Relaxed structures from a DFT study of interstitial Zn in YAl3N4 (Cm)

They can include metastable forms and reference structures, such as a clean host or a free molecule. Learned potentials proposed many of the starting structures, and made any amorphous part.

A periodic cell (Al27N36Y9Zn, charge +2), relaxed in r2SCAN:
73
Lattice="0 -9.8123 0 9.1326 0 5.0285 -8.6343 -4.9061 5.0669" pbc="T T T"
Y -0.073 -6.563 0.044
Y -0.075 -3.251 0.048
N 0.37 -8.214 1.317
N 0.372 -1.599 1.318
N 0.194 -4.907 1.356
Zn -2.209 -9.808 1.742
Al 2.108 -8.175 1.955
Al 2.111 -1.633 1.952
Al 1.905 -4.902 2.085
Al -1.272 -4.903 2.477
Al -0.39 -8.116 2.931
Al -0.388 -1.693 2.932
N 4.671 -8.17 3.278
N 4.67 -1.634 3.272
N -1.043 -9.811 3.434
N 4.741 -4.905 3.381
N -1.052 -6.499 3.51
N -1.049 -3.31 3.513
N -4.621 -13.042 3.925
N -4.749 -9.808 3.879
N -4.625 -6.572 3.926
N 7.201 -9.811 3.987
N 1.228 -8.157 3.972
N 1.415 -4.906 4.009
N 1.229 -1.653 3.974
Al 6.235 -8.185 4.371
Al -5.466 -4.901 4.39
Al 6.322 -4.903 4.427
Al 6.232 -1.621 4.37
Al -5.563 -11.444 4.475
Al -5.563 -8.174 4.475
Al 0.487 -6.418 4.649
Al 0.491 -3.392 4.651
Al 0.601 -9.812 4.789
Y -2.74 -9.809 4.904
Y 3.26 -8.123 4.968
Y -2.681 -6.542 4.997
Y -2.679 -3.266 4.997
Y 3.262 -1.682 4.971
Y 3.336 -4.899 5.068
N 2.928 -9.807 6.23
N -2.55 -11.407 6.293
N 5.634 -11.325 6.279
N 5.638 -8.286 6.279
N -2.551 -8.212 6.293
N 3.305 -6.558 6.379
N -5.681 -4.903 6.417
N -2.489 -4.904 6.35
N 3.306 -3.248 6.377
N -5.749 -11.408 6.487
N -5.745 -8.211 6.486
N 6.037 -4.903 6.506
N 0.019 -9.81 6.612
N 0.112 -6.532 6.57
N 0.112 -3.275 6.57
Al 4.572 -9.804 7.048
Al -0.91 -11.454 7.148
Al -0.91 -8.166 7.148
Al 5.024 -6.584 7.096
Al 5.025 -3.219 7.096
Al -0.844 -4.902 7.162
Al -4.005 -11.409 7.43
Al -4.004 -8.212 7.432
Al -3.989 -4.9 7.405
Al 1.865 -6.558 7.516
Al 1.866 -3.248 7.515
Al 1.712 -9.81 7.58
N 2.044 -4.902 8.448
N 1.931 -11.451 8.538
N 1.929 -8.167 8.54
N -1.482 -11.471 8.995
N -1.483 -8.146 8.994
Y 0.6 -4.907 10.034

A periodic cell (Al27N36Y9Zn), relaxed in r2SCAN:
73
Lattice="0 -9.8123 0 9.1326 0 5.0285 -8.6343 -4.9061 5.0669" pbc="T T T"
N -0.421 -8.175 1.153
N 0.013 -4.876 1.347
N 0.001 -1.688 1.343
Al 1.295 -8.17 1.963
Al 1.747 -4.95 2.032
Al 1.732 -1.607 2.025
Al -1.406 -4.902 2.499
Al -1.414 -1.645 2.494
Al -1.504 -8.175 2.632
N 4.872 -1.622 3.439
N -1.292 -9.847 3.529
N -1.298 -6.51 3.539
N 4.871 -4.908 3.453
N -1.253 -3.271 3.467
N 1.123 -8.177 3.82
N 5.172 -8.159 3.908
N 1.281 -4.934 3.902
N -4.702 -3.278 3.937
N 1.284 -1.607 3.896
N -4.723 -9.856 3.965
N -4.733 -6.504 3.958
Al -5.669 -4.899 4.342
Al -5.652 -11.469 4.37
Al 0.406 -3.269 4.403
Al 0.349 -9.82 4.464
Al -5.542 -8.182 4.471
Al 0.346 -6.536 4.47
Al 6.418 -4.813 4.588
Al 6.416 -1.707 4.574
Y 3.213 -8.177 4.796
Y 3.248 -4.93 4.948
Y 3.255 -1.613 4.937
Y -8.545 -11.374 5.014
Y -8.578 -8.185 5.046
Al 6.692 -8.174 4.959
Y -2.81 -9.877 5.127
Y -2.82 -6.471 5.138
Y -2.691 -13.091 5.151
N -6.447 -14.641 6.185
N -6.394 -11.549 6.212
N 3.368 -9.749 6.25
N 3.372 -6.607 6.251
N 3.428 -3.269 6.267
N -2.245 -11.459 6.42
N -2.526 -8.177 6.37
N -2.189 -4.904 6.411
N 0.267 -3.261 6.397
N 0.198 -9.75 6.455
N -5.845 -8.181 6.522
N 0.212 -6.616 6.455
N 6.003 -4.907 6.537
N 5.997 -1.631 6.532
Zn -4.972 -13.216 6.615
N 5.963 -8.179 6.773
Al -0.544 -11.428 7.079
Al 4.996 -9.801 7.143
Al -0.812 -8.175 7.102
Al 5 -6.556 7.141
Al -0.508 -4.927 7.087
Al 5.059 -3.269 7.124
Al 1.937 -3.263 7.339
Al 1.921 -9.758 7.384
Al 1.924 -6.61 7.382
Al -3.963 -8.174 7.536
Al -3.121 -14.603 7.97
Al -3.104 -11.53 8.008
N 1.931 -11.438 8.271
N 1.906 -4.917 8.255
N 2.029 -8.183 8.439
N -1.38 -11.362 9.019
N -1.346 -8.169 9.013
N -1.392 -4.968 9.02
Y 0.574 -4.991 10.046

A periodic cell (Al27N36Y9Zn, charge -2), relaxed in r2SCAN:
73
Lattice="0 -9.8123 0 9.1326 0 5.0285 -8.6343 -4.9061 5.0669" pbc="T T T"
N -0.321 -8.202 1.225
N -0.163 -4.788 1.344
N -0.059 -1.681 1.409
Al 1.511 -8.174 1.981
Al 1.567 -4.867 2.027
Al 1.698 -1.599 2.061
Al -1.473 -11.477 2.577
Al -1.478 -8.213 2.643
Al -1.498 -4.874 2.569
N -1.325 -6.524 3.528
N 4.987 -4.844 3.513
N 4.896 -1.676 3.528
N -1.398 -9.865 3.597
N -1.405 -3.272 3.608
N 5.2 -8.284 3.799
N 1.053 -8.214 3.83
N 1.209 -11.442 3.932
N -4.765 -9.816 3.894
N 1.165 -4.917 3.879
N -4.822 -3.291 3.878
N -4.717 -6.522 3.952
N 7.162 -6.499 4.142
Al -5.635 -11.438 4.402
Al -5.548 -8.18 4.438
Al 0.316 -6.565 4.444
Al -5.663 -4.917 4.41
Al 0.281 -9.818 4.481
Al 0.305 -3.291 4.463
Y 3.217 -8.177 4.658
Al 6.449 -4.818 4.694
Al 6.447 -1.78 4.662
Y 3.215 -4.985 4.793
Al 6.638 -8.208 4.946
Y -8.537 -8.138 5.045
Y 3.205 -1.649 4.95
Y -8.607 -11.376 5.06
Y -2.812 -6.508 5.114
Y -8.525 -4.975 5.079
Y -2.938 -13.012 5.293
Y -2.901 -9.992 5.274
N -6.648 -11.36 6.055
N 3.39 -9.764 6.2
N 3.358 -6.621 6.191
N -6.349 -4.883 6.232
N 3.411 -3.351 6.201
N 0.264 -9.703 6.442
N -2.526 -8.194 6.379
N 0.165 -6.61 6.444
N -2.328 -4.904 6.433
N 0.338 -3.395 6.404
N -1.935 -11.514 6.496
N -5.914 -8.177 6.534
N 5.96 -4.911 6.6
N 5.977 -1.668 6.562
N 5.978 -8.188 6.742
Zn -5 -11.654 6.937
Al -0.242 -11.469 7.072
Al 4.993 -9.797 7.128
Al -0.8 -8.208 7.104
Al 4.974 -6.564 7.121
Al -0.577 -4.944 7.057
Al 4.997 -3.308 7.129
Al 1.916 -6.605 7.345
Al 1.964 -9.728 7.35
Al 1.988 -3.369 7.352
Al -3.897 -8.174 7.602
Al -2.969 -11.536 8.021
Al -3.038 -4.938 8.076
N 1.755 -11.461 8.156
N 1.933 -4.981 8.309
N 2.031 -8.168 8.404
N -1.301 -8.194 9.036
N -1.348 -5.056 9.035

A periodic cell (Al27N36Y9Zn, charge -2, atomic moments summing to 1 μB), relaxed in r2SCAN:
73
Lattice="0 -9.8123 0 9.1326 0 5.0285 -8.6343 -4.9061 5.0669" pbc="T T T"
N -0.338 -8.244 1.21
N -0.117 -4.842 1.386
N -0.087 -1.706 1.417
Al 1.528 -8.25 1.921
Al 1.651 -4.932 2.05
Al 1.683 -1.626 2.045
Al -1.49 -11.483 2.583
Al -1.48 -8.219 2.638
Al -1.471 -4.882 2.6
N -1.33 -6.545 3.543
N 4.904 -1.656 3.523
N -1.391 -9.863 3.6
N 5.056 -4.773 3.621
N -1.422 -3.269 3.631
N 1.076 -8.211 3.795
N 5.209 -8.238 3.804
N -4.773 -9.853 3.9
N -4.715 -6.527 3.935
N 1.14 -4.912 3.912
N -4.812 -3.286 3.891
N 1.215 -1.635 3.927
N 7.189 -6.479 4.118
Al -5.721 -11.468 4.303
Al -5.55 -8.182 4.431
Al 0.316 -6.569 4.445
Al -5.674 -4.926 4.396
Al 0.294 -9.817 4.468
Al 0.294 -3.286 4.469
Y 3.225 -8.177 4.644
Al 6.507 -4.786 4.745
Al 6.463 -1.769 4.656
Y 3.221 -4.968 4.783
Al 6.658 -8.199 4.941
Y 3.213 -1.648 4.943
Y -8.604 -11.401 5.073
Y -8.476 -8.179 5.091
Y -2.823 -6.508 5.121
Y -8.536 -5.018 5.06
Y -2.958 -13.016 5.322
Y -2.901 -9.953 5.256
N -6.634 -11.485 5.993
N 3.383 -9.748 6.185
N 3.366 -6.611 6.172
N -6.379 -4.955 6.188
N 3.402 -3.342 6.211
N 0.247 -9.707 6.435
N -2.513 -8.191 6.394
N 0.167 -6.608 6.441
N -2.328 -4.9 6.43
N 0.296 -3.358 6.419
N -2.008 -11.475 6.501
N -5.939 -8.169 6.486
N 5.988 -4.907 6.632
N 5.965 -1.663 6.561
N 5.975 -8.19 6.74
Zn -5.043 -11.595 6.99
Al -0.31 -11.449 7.089
Al 4.988 -9.799 7.12
Al -0.785 -8.197 7.125
Al 4.982 -6.561 7.112
Al -0.581 -4.941 7.058
Al 5 -3.31 7.134
Al 1.947 -9.719 7.33
Al 1.923 -6.6 7.33
Al 1.958 -3.358 7.332
Al -3.873 -8.18 7.626
Al -2.995 -11.456 8.058
Al -3.049 -4.906 8.074
N 1.773 -11.445 8.155
N 1.925 -4.97 8.285
N 2.034 -8.165 8.386
N -1.363 -5.035 9.024
N -1.238 -8.165 9.057

A periodic cell (Al27N36Y9Zn, charge -4, atomic moments summing to 1.1 μB), relaxed in r2SCAN:
73
Lattice="0 -9.8123 0 9.1326 0 5.0285 -8.6343 -4.9061 5.0669" pbc="T T T"
N -0.365 -8.246 1.272
N 0.009 -4.815 1.488
N -0.072 -1.742 1.478
Zn 3.27 -6.381 1.867
Al 1.535 -8.37 1.97
Al 1.708 -4.525 2.315
Al 1.666 -1.662 2.269
Al -1.559 -8.198 2.65
Al -1.481 -11.456 2.668
Al -1.419 -4.87 2.664
Al 4.765 -3.186 2.779
N 2.866 -3.062 2.803
N -1.398 -6.552 3.594
N -4.759 -9.952 3.725
N -1.499 -9.798 3.66
N 5.135 -4.795 3.688
N -1.482 -3.256 3.7
N 5.036 -1.569 3.695
N 5.226 -8.159 3.757
N -4.731 -6.545 3.841
N -4.708 -3.389 3.794
N 1.063 -8.203 3.858
N 7.342 -6.47 4.047
Al -5.672 -11.587 4.135
N 0.974 -11.355 4.097
N 0.979 -4.857 4.105
Al -5.605 -8.274 4.223
Al -5.669 -4.944 4.395
Al 0.26 -6.546 4.498
Al 0.169 -9.755 4.576
Al 0.184 -3.223 4.621
Y 3.234 -8.124 4.659
Y 3.181 -4.898 4.684
Al 6.602 -4.799 4.744
Al 6.55 -1.728 4.735
Y 3.121 -1.687 4.823
Al 6.732 -8.144 4.89
Y -8.379 -8.186 5.094
Y -8.484 -5.013 5.13
Y -8.415 -11.386 5.171
Y -2.928 -6.498 5.17
Y -3.033 -12.989 5.344
Y -3.076 -9.844 5.295
N -6.482 -12.226 5.657
N 3.358 -9.747 6.091
N 3.352 -6.535 6.13
N 3.392 -3.322 6.196
N -6.319 -5.101 6.305
N -2.141 -11.399 6.484
N 0.137 -9.686 6.507
N -2.578 -8.123 6.501
N 0.117 -6.574 6.479
N -2.371 -4.874 6.461
N 0.195 -3.299 6.545
N 6.085 -4.92 6.601
N 6.033 -1.669 6.579
N 5.954 -8.174 6.651
Al 4.985 -9.839 7
Al 4.983 -6.528 7.053
Al -0.614 -4.917 7.101
Al 5.045 -3.339 7.061
Al -0.457 -11.404 7.213
Al 1.908 -9.736 7.245
Al -0.817 -8.153 7.184
Al 1.905 -6.556 7.287
Al 1.925 -3.329 7.327
Al -3.011 -14.69 8.141
Al -3.072 -11.391 8.061
N 1.807 -11.413 8.127
N 1.965 -8.158 8.221
N 1.916 -4.949 8.306
N -1.189 -8.137 9.102
N -1.298 -4.959 9.053

A periodic cell (Al27N36Y9Zn, charge -3, atomic moments summing to 0.6 μB), relaxed in r2SCAN:
73
Lattice="0 -9.8123 0 9.1326 0 5.0285 -8.6343 -4.9061 5.0669" pbc="T T T"
N -0.322 -8.271 1.26
N 0.005 -4.846 1.511
N -0.044 -1.776 1.481
Al 1.497 -8.395 1.939
Al 1.657 -1.644 2.293
Al 1.633 -4.518 2.409
Al -1.557 -8.2 2.598
Al -1.465 -11.469 2.656
Al -1.43 -4.88 2.678
Al 4.735 -3.197 2.759
N 2.833 -3.073 2.792
N -1.453 -9.786 3.614
N 5.136 -8.111 3.618
N -1.385 -6.578 3.581
N -4.721 -9.996 3.715
N 5.131 -4.767 3.727
N -1.484 -3.255 3.707
N 5.008 -1.565 3.668
N 1.137 -8.183 3.834
N -4.721 -3.415 3.814
N -4.731 -6.584 3.858
N 7.325 -6.463 4.045
Al -5.669 -11.61 4.136
N 0.979 -11.348 4.112
Al -5.57 -8.332 4.213
N 0.967 -4.85 4.159
Al -5.673 -4.978 4.406
Al 0.265 -6.552 4.505
Al 0.198 -9.737 4.565
Al 0.171 -3.207 4.649
Y 3.241 -8.135 4.72
Y 3.185 -4.893 4.74
Al 6.519 -1.73 4.712
Al 6.653 -8.127 4.806
Al 6.602 -4.785 4.773
Y 3.12 -1.698 4.836
Y -8.358 -8.224 5.109
Y -8.536 -5.058 5.112
Y -8.417 -11.407 5.178
Y -3.004 -9.828 5.249
Y -2.913 -6.514 5.164
Y -3.037 -12.979 5.345
N -6.428 -12.168 5.744
N 3.363 -9.761 6.108
N 3.35 -6.536 6.159
N 3.39 -3.313 6.223
N -6.325 -5.097 6.304
N -2.368 -4.875 6.432
N -2.119 -11.378 6.463
N 0.153 -9.676 6.504
N -2.575 -8.131 6.512
N 0.117 -6.581 6.487
N 5.945 -8.181 6.592
N 6.08 -4.928 6.623
N 0.195 -3.292 6.565
N 6.044 -1.684 6.567
Zn -5.326 -11.057 6.815
Al 5.006 -9.868 6.988
Al 4.986 -6.535 7.068
Al -0.625 -4.914 7.089
Al 5.048 -3.345 7.081
Al -0.449 -11.396 7.209
Al -0.818 -8.154 7.195
Al 1.911 -9.747 7.264
Al 1.897 -6.568 7.31
Al 1.919 -3.338 7.35
Al -3.052 -11.311 8.027
Al -3.051 -14.689 8.092
N 1.812 -11.422 8.158
N 1.986 -8.172 8.243
N 1.906 -4.962 8.327
N -1.357 -4.926 9.042
N -1.17 -8.126 9.119

A periodic cell (Al27N36Y9Zn, charge -3, atomic moments summing to 1.5 μB), relaxed in r2SCAN:
73
Lattice="0 -9.8123 0 9.1326 0 5.0285 -8.6343 -4.9061 5.0669" pbc="T T T"
Y 0.191 -6.498 0.106
N -0.35 -8.257 1.275
N 0.055 -4.819 1.496
N -0.068 -1.751 1.466
Zn 3.272 -6.384 1.917
Al 1.526 -8.362 1.965
Al 1.64 -1.626 2.272
Al 1.656 -4.585 2.435
Al -1.547 -8.201 2.643
N 2.825 -3.073 2.626
Al -1.475 -11.462 2.66
Al -1.408 -4.864 2.654
Al 4.736 -3.199 2.735
N -1.482 -9.805 3.648
N -1.376 -6.547 3.577
N 5.206 -8.172 3.749
N 5.125 -4.782 3.678
N -1.473 -3.258 3.697
N 5.026 -1.599 3.675
N -4.761 -9.917 3.752
N -4.706 -6.527 3.84
N -4.718 -3.371 3.8
N 1.069 -8.203 3.862
N 7.32 -6.474 4.049
N 0.989 -11.359 4.099
Al -5.543 -8.219 4.062
Al -5.681 -11.572 4.152
N 0.989 -4.851 4.181
Al -5.671 -4.93 4.399
Al 0.263 -6.553 4.515
Al 0.179 -9.756 4.575
Al 0.176 -3.212 4.65
Y 3.228 -8.139 4.671
Y 3.209 -4.913 4.733
Al 6.593 -4.795 4.734
Al 6.542 -1.739 4.729
Y 3.129 -1.698 4.813
Al 6.705 -8.156 4.878
Y -8.354 -8.188 5.092
Y -8.498 -5.02 5.119
Y -2.892 -6.487 5.162
Y -3.036 -12.999 5.343
Y -3.032 -9.853 5.286
N -6.483 -12.167 5.687
N 3.357 -9.779 6.098
N 3.363 -6.547 6.151
N 3.39 -3.312 6.203
N -6.331 -5.085 6.291
N -2.151 -11.411 6.487
N 0.13 -9.689 6.51
N -2.58 -8.128 6.489
N 0.108 -6.579 6.49
N -2.37 -4.875 6.462
N 6.091 -4.909 6.594
N 0.189 -3.287 6.566
N 6.03 -1.666 6.581
N 5.954 -8.176 6.653
Al 4.993 -9.848 7.001
Al 5.01 -6.514 7.044
Al -0.62 -4.911 7.11
Al 5.046 -3.326 7.068
Al -0.474 -11.404 7.222
Al 1.896 -9.752 7.241
Al -0.824 -8.157 7.188
Al 1.89 -6.543 7.283
Al 1.923 -3.317 7.338
Al -3.027 -14.705 8.133
Al -3.084 -11.395 8.062
N 1.808 -11.405 8.149
N 1.974 -8.157 8.215
N 1.917 -4.947 8.307
N -1.161 -8.145 9.121
N -1.318 -4.968 9.057

A periodic cell (Al27N36Y9Zn, charge -1, atomic moments summing to 0.5 μB), relaxed in r2SCAN:
73
Lattice="0 -9.8123 0 9.1326 0 5.0285 -8.6343 -4.9061 5.0669" pbc="T T T"
N -0.322 -8.13 1.184
N -0.128 -1.743 1.331
N -0.032 -4.85 1.387
Al 1.47 -8.131 1.932
Al 1.722 -4.934 2.046
Al 1.592 -1.673 2.023
Al -1.473 -11.47 2.548
Al -1.478 -8.139 2.6
Al -1.444 -4.873 2.551
N -1.295 -9.814 3.498
N 4.892 -4.868 3.504
N 4.984 -1.698 3.508
N -1.355 -6.501 3.565
N -1.378 -3.262 3.586
N 5.184 -8.095 3.742
N 1.126 -8.144 3.795
N -4.797 -13.065 3.884
N -4.7 -9.827 3.948
N -4.755 -6.505 3.897
N 1.23 -4.902 3.916
N 1.203 -1.618 3.874
N 7.195 -9.855 4.083
Al -5.686 -4.895 4.316
Al -5.65 -11.433 4.41
Al 0.344 -9.786 4.423
Al -5.53 -8.167 4.44
Al 0.329 -3.25 4.449
Al 0.32 -6.532 4.456
Al 6.446 -4.767 4.637
Y 3.244 -8.175 4.692
Al 6.46 -1.728 4.674
Y 3.241 -1.564 4.826
Al 6.642 -8.139 4.898
Y 3.215 -4.895 4.942
Y -8.53 -11.35 5.043
Y -8.534 -8.207 5.026
Y -2.785 -9.838 5.093
Y -8.606 -4.975 5.051
Y -2.861 -6.372 5.221
Y -2.902 -13.16 5.261
N -6.621 -4.928 6.079
N -6.336 -11.468 6.228
N 3.37 -9.733 6.2
N 3.404 -6.593 6.199
N 3.421 -3.206 6.213
N -2.318 -11.456 6.402
N 0.177 -9.741 6.426
N -2.516 -8.151 6.362
N 0.276 -6.647 6.428
N 0.335 -3.167 6.403
N -5.888 -8.16 6.521
N -1.948 -4.861 6.457
N 5.974 -11.436 6.585
N 5.994 -4.873 6.551
N 5.979 -8.161 6.705
Zn -4.954 -14.534 6.881
Al -0.573 -11.41 7.039
Al 4.989 -9.785 7.117
Al -0.793 -8.148 7.093
Al 5.012 -6.542 7.117
Al -0.27 -4.895 7.066
Al 5.021 -3.236 7.123
Al 1.924 -9.747 7.345
Al 1.971 -6.629 7.343
Al 1.986 -3.178 7.345
Al -3.906 -8.174 7.572
Al -3.042 -11.416 8.042
Al -2.953 -4.845 7.997
N 1.81 -4.9 8.179
N 1.946 -11.378 8.298
N 2.051 -8.182 8.401
N -1.356 -11.313 9.015
N -1.294 -8.164 9.02

A periodic cell (Al27N36Y9Zn, charge +1, atomic moments summing to 0.7 μB), relaxed in r2SCAN:
73
Lattice="0 -9.8123 0 9.1326 0 5.0285 -8.6343 -4.9061 5.0669" pbc="T T T"
Y 0.042 -9.812 0.033
Y -0.074 -6.589 0.062
Y -0.075 -3.223 0.062
N 0.478 -8.188 1.333
N 0.202 -4.906 1.335
N 0.476 -1.624 1.334
Zn -2.226 -9.807 1.595
Al 2.181 -8.167 1.99
Al 2.18 -1.643 1.99
Al 1.914 -4.904 2.068
Al -1.25 -4.904 2.478
Al -0.372 -8.178 2.913
Al -0.373 -1.63 2.914
N 4.648 -8.17 3.256
N 4.649 -1.636 3.255
N 4.753 -4.904 3.387
N -1.039 -6.525 3.477
N -1.037 -3.284 3.477
N -0.944 -9.81 3.633
N -4.759 -9.808 3.875
N -4.634 -6.568 3.92
N 7.144 -6.572 3.938
N -4.633 -3.236 3.92
N 7.142 -3.233 3.938
N 1.267 -8.142 3.983
N 1.399 -4.905 3.984
N 1.269 -1.667 3.983
Al 6.218 -8.189 4.354
Al -5.495 -4.903 4.41
Al 6.32 -4.903 4.443
Al 6.218 -1.615 4.353
Al -5.565 -11.446 4.479
Al -5.566 -8.172 4.48
Al 0.498 -6.437 4.627
Al 0.501 -3.372 4.626
Al 0.615 -9.81 4.833
Y -2.738 -9.809 4.9
Y 3.275 -8.12 4.999
Y -2.672 -6.554 4.966
Y 3.31 -4.902 5.045
Y -2.671 -3.25 4.965
Y 3.277 -1.69 4.999
N 5.532 -11.337 6.243
N 2.894 -9.81 6.241
N 5.532 -8.274 6.242
N -2.542 -11.409 6.293
N -2.542 -8.209 6.292
N -2.49 -4.902 6.296
N 3.262 -6.526 6.382
N -5.644 -4.904 6.417
N 3.264 -3.282 6.384
N -5.714 -11.389 6.482
N -5.713 -8.232 6.482
N 6.027 -4.902 6.508
N 0.101 -6.535 6.557
N 0.101 -3.27 6.556
N 0.028 -9.809 6.673
Al 4.552 -9.806 7.05
Al 4.985 -6.575 7.087
Al -0.852 -4.902 7.135
Al 4.987 -3.227 7.087
Al -0.907 -11.45 7.157
Al -0.907 -8.167 7.157
Al -3.992 -11.4 7.426
Al -3.992 -8.22 7.427
Al -3.968 -4.902 7.383
Al 1.836 -6.541 7.53
Al 1.836 -3.266 7.531
Al 1.706 -9.809 7.612
N 1.997 -4.903 8.485
N 1.926 -11.46 8.554
N 1.925 -8.159 8.553
N -1.471 -4.902 8.974

A periodic cell (Al27N36Y9Zn, charge -2), relaxed in r2SCAN:
73
Lattice="0 -9.8123 0 9.1326 0 5.0285 -8.6343 -4.9061 5.0669" pbc="T T T"
N 0.232 -4.88 1.397
N 0.248 -1.548 1.407
N 0.126 -8.125 1.45
N 2.794 -3.228 2.403
Al 1.673 -7.995 2.474
Al -1.31 -4.885 2.496
Al 1.747 -4.854 2.472
Al -1.292 -1.61 2.496
Al 1.757 -1.622 2.494
Al -1.358 -8.144 2.553
N 2.841 -9.736 2.72
N 2.804 -6.453 2.68
Al 4.711 -6.508 2.691
Al 4.689 -3.228 2.691
Al 4.862 -9.771 2.808
N -1.377 -9.806 3.508
N -4.585 -6.721 3.488
N -1.406 -6.487 3.534
N -4.51 -3.372 3.457
N -1.305 -3.234 3.47
N 5.051 -8.118 3.63
Al -5.44 -5.019 3.646
N 5.042 -4.861 3.561
N 5.022 -1.619 3.632
N -4.583 -9.932 3.665
Al -5.486 -11.629 3.892
N 1.042 -11.403 4.241
N 0.952 -8.126 4.227
N 0.998 -4.863 4.222
Al 6.616 -4.893 4.495
Al 6.622 -1.634 4.523
Al 0.177 -9.78 4.612
Al 6.617 -8.15 4.557
Al 0.153 -6.485 4.632
Al 0.215 -3.232 4.62
Y 3.163 -8.138 4.756
Y 3.198 -4.914 4.785
Y 3.215 -11.317 4.895
Y -2.899 -13.072 5.028
Y -8.298 -4.82 5.048
Y -8.266 -11.44 5.085
Y -2.921 -9.783 5.118
Y -8.273 -8.125 5.095
Y -3.038 -6.497 5.082
Zn -5.564 -4.538 5.912
N 3.402 -3.234 6.111
N 3.392 -6.553 6.189
N 3.44 -9.64 6.349
N -2.632 -11.452 6.423
N 6.18 -8.212 6.448
N -2.641 -8.106 6.433
N -2.613 -4.859 6.446
N 6.197 -4.921 6.378
N 6.213 -1.661 6.401
N -0.032 -13.061 6.531
N -0.077 -9.798 6.533
N -0.053 -6.52 6.545
Al 5.232 -6.547 6.792
Al 5.197 -3.29 6.763
Al 5.281 -9.906 6.908
Al -0.906 -11.452 7.174
Al 1.707 -9.84 7.237
Al -0.91 -8.142 7.173
Al 1.747 -6.538 7.192
Al -0.872 -4.876 7.166
Al 1.809 -3.272 7.17
N 1.955 -11.468 8.112
Al 3.698 -8.334 8.124
N 1.935 -4.915 8.081
N 1.886 -8.188 8.155
N -1.132 -11.437 9.074
N -1.122 -8.156 9.084
N -1.165 -4.887 9.067

A periodic cell (Al27N36Y9Zn, charge -3, atomic moments summing to 0.4 μB), relaxed in r2SCAN:
73
Lattice="0 -9.8123 0 9.1326 0 5.0285 -8.6343 -4.9061 5.0669" pbc="T T T"
N -0.388 -4.882 1.235
N -0.349 -8.24 1.265
N -0.28 -1.657 1.325
Al 1.526 -8.213 1.966
Al 1.512 -4.903 1.952
Al 1.544 -1.653 1.962
Al -1.55 -11.464 2.64
Al -1.52 -8.221 2.668
Al -1.524 -4.895 2.671
N -1.398 -6.558 3.609
N 5.063 -1.659 3.646
N -1.451 -9.858 3.651
N -1.448 -3.258 3.651
N 5.216 -8.263 3.789
N 1.049 -8.217 3.818
N 1.049 -4.898 3.802
N 5.23 -4.861 3.805
N 1.169 -1.651 3.843
N -4.836 -9.792 3.871
N -4.773 -6.558 3.94
N -4.843 -3.318 3.873
N 7.248 -6.567 4.094
Al -5.63 -11.462 4.426
Al 0.266 -9.835 4.449
Al -5.686 -8.178 4.378
Al 0.29 -6.559 4.415
Al -5.688 -4.939 4.382
Al 0.267 -3.28 4.446
Y 3.229 -8.149 4.625
Y 3.228 -4.958 4.613
Y 3.223 -1.653 4.832
Al 6.602 -1.654 4.846
Al 6.664 -8.209 4.943
Y -8.501 -8.168 5.043
Al 6.688 -4.914 4.961
Y -8.504 -4.949 5.053
Y -2.899 -6.563 5.208
Y -3.003 -13.009 5.344
Y -3.002 -9.93 5.343
N -6.701 -11.452 6.054
N 3.401 -9.784 6.12
N 3.381 -6.551 6.116
N 3.403 -3.338 6.122
N -6.415 -8.168 6.194
N -6.409 -4.955 6.195
N 0.315 -9.768 6.389
N -2.318 -8.204 6.441
N 0.23 -6.558 6.382
N -2.315 -4.923 6.441
N 0.318 -3.352 6.386
N -2.01 -11.47 6.509
N 5.934 -11.464 6.647
N 5.955 -8.187 6.732
N 5.952 -4.928 6.741
Zn -5.045 -11.475 6.997
Al -0.549 -8.193 7.028
Al -0.548 -4.924 7.027
Al -0.312 -11.467 7.079
Al 4.958 -9.794 7.123
Al 4.952 -6.554 7.122
Al 4.957 -3.322 7.124
Al 1.998 -9.778 7.294
Al 1.95 -6.557 7.266
Al 2.001 -3.341 7.296
Al -2.978 -11.464 8.095
N 1.818 -11.465 8.149
Al -2.972 -8.2 8.114
Al -2.977 -4.929 8.111
N 1.929 -8.161 8.249
N 1.924 -4.957 8.255
N -1.298 -8.131 9.03
N -1.306 -4.984 9.041
Y 0.571 -11.474 10.049

A periodic cell (Al27N36Y9Zn, charge -4), relaxed in r2SCAN:
73
Lattice="0 -9.8123 0 9.1326 0 5.0285 -8.6343 -4.9061 5.0669" pbc="T T T"
Y 0.135 -0.116 0.076
N -0.179 -8.211 1.284
N -0.155 -4.838 1.508
N 0.004 -1.783 1.452
Al 1.552 -8.306 2.059
Al 1.607 -4.566 2.251
Al 1.678 -1.643 2.286
Al -1.495 -8.226 2.564
Al -1.443 -1.718 2.617
Al -1.514 -4.926 2.666
Al 4.757 -3.263 2.74
N 2.861 -3.098 2.713
N -4.546 -9.976 3.549
N -1.414 -9.843 3.566
N 5.158 -8.144 3.604
N -1.407 -6.622 3.588
N 5.049 -1.621 3.631
N 5.12 -4.862 3.684
N -1.5 -3.286 3.704
N -4.739 -3.503 3.752
N 1.093 -8.256 3.945
N -4.761 -6.737 3.9
Al -5.493 -11.534 4.088
N 1.006 -11.407 4.1
Al -5.591 -8.543 4.11
N 0.984 -4.897 4.088
Al -5.659 -5.065 4.371
Al 0.254 -6.59 4.497
Al 0.198 -9.815 4.578
Al 0.178 -3.264 4.63
Y 3.237 -8.175 4.686
Al 6.689 -8.08 4.714
Y 3.16 -4.959 4.686
Al 6.637 -4.926 4.703
Al 6.565 -1.798 4.665
Y 3.149 -1.76 4.788
Y -8.345 -8.266 5.072
Y -8.211 -11.338 5.209
Y -2.988 -9.923 5.189
Y -2.913 -6.569 5.174
Y -3.09 -13.056 5.328
N -6.372 -9.515 5.527
N 3.386 -9.819 6.044
N 3.353 -6.587 6.144
N 3.386 -3.385 6.159
N -6.285 -5.038 6.293
N -2.346 -4.924 6.427
N -2.187 -11.464 6.472
Zn -5.553 -11.357 6.507
N 0.134 -9.793 6.516
N -2.58 -8.221 6.468
N 6.024 -8.204 6.512
N 0.109 -6.628 6.477
N 6.074 -1.76 6.504
N 6.025 -5.012 6.588
N 0.22 -3.325 6.568
Al 5.088 -9.893 6.849
Al 5.037 -3.427 7.019
Al 4.986 -6.616 7.056
Al -0.604 -4.951 7.096
Al -0.558 -11.471 7.247
Al 1.918 -9.849 7.221
Al -0.814 -8.235 7.175
Al 1.89 -6.632 7.286
Al 1.966 -3.378 7.356
Al -3.449 -11.367 7.806
Al -3.021 -4.911 8.091
N 1.98 -11.499 8.179
N 1.983 -8.249 8.17
N 1.912 -5.033 8.32
N -1.32 -4.957 9.033
N -1.111 -11.418 9.136
N -1.176 -8.213 9.077
